Relaxed surfaces of Pt7Sb3 (I4/mmm)

Miller indices refer to the conventional cell with roughly a = 4.0 Å, c = 23.1 Å. A slab's termination, or an adsorbate's site, needn't be the most stable one. Unless it was free, the lattice is the bulk crystal's, which may come from another functional.

A (001) slab with Pt5Sb3 beyond the crystal's formula (Pt12Sb6), relaxed in r2SCAN:
18
Lattice="3.9422 0 0 0 3.9422 0 0 0 34.0476" pbc="T T F"
Sb 0 0 7.163
Pt 1.971 0 8.922
Pt 0 1.971 8.922
Pt 0 0 11.032
Sb 1.971 1.971 11.199
Pt 1.971 0 13.273
Pt 0 1.971 13.273
Sb 0 0 15.124
Pt 1.971 0 17.024
Pt 0 1.971 17.024
Sb 1.971 1.971 18.924
Pt 1.971 0 20.775
Pt 0 1.971 20.775
Sb 0 0 22.849
Pt 1.971 1.971 23.016
Pt 1.971 0 25.125
Pt 0 1.971 25.125
Sb 1.971 1.971 26.884

A (001) slab with Pt6Sb4 beyond the crystal's formula (Pt13Sb7), relaxed in r2SCAN:
20
Lattice="3.9422 0 0 0 3.9422 0 0 0 37.8418" pbc="T T F"
Sb 0 0 7.439
Pt 1.971 0 9.22
Pt 0 1.971 9.22
Sb 1.971 1.971 11.133
Pt 1.971 0 13.007
Pt 0 1.971 13.007
Sb 0 0 14.915
Pt 1.971 0 16.753
Pt 0 1.971 16.753
Pt 0 0 18.921
Sb 1.971 1.971 18.921
Pt 1.971 0 21.089
Pt 0 1.971 21.089
Sb 0 0 22.926
Pt 1.971 0 24.835
Pt 0 1.971 24.835
Sb 1.971 1.971 26.708
Pt 1.971 0 28.621
Pt 0 1.971 28.621
Sb 0 0 30.403
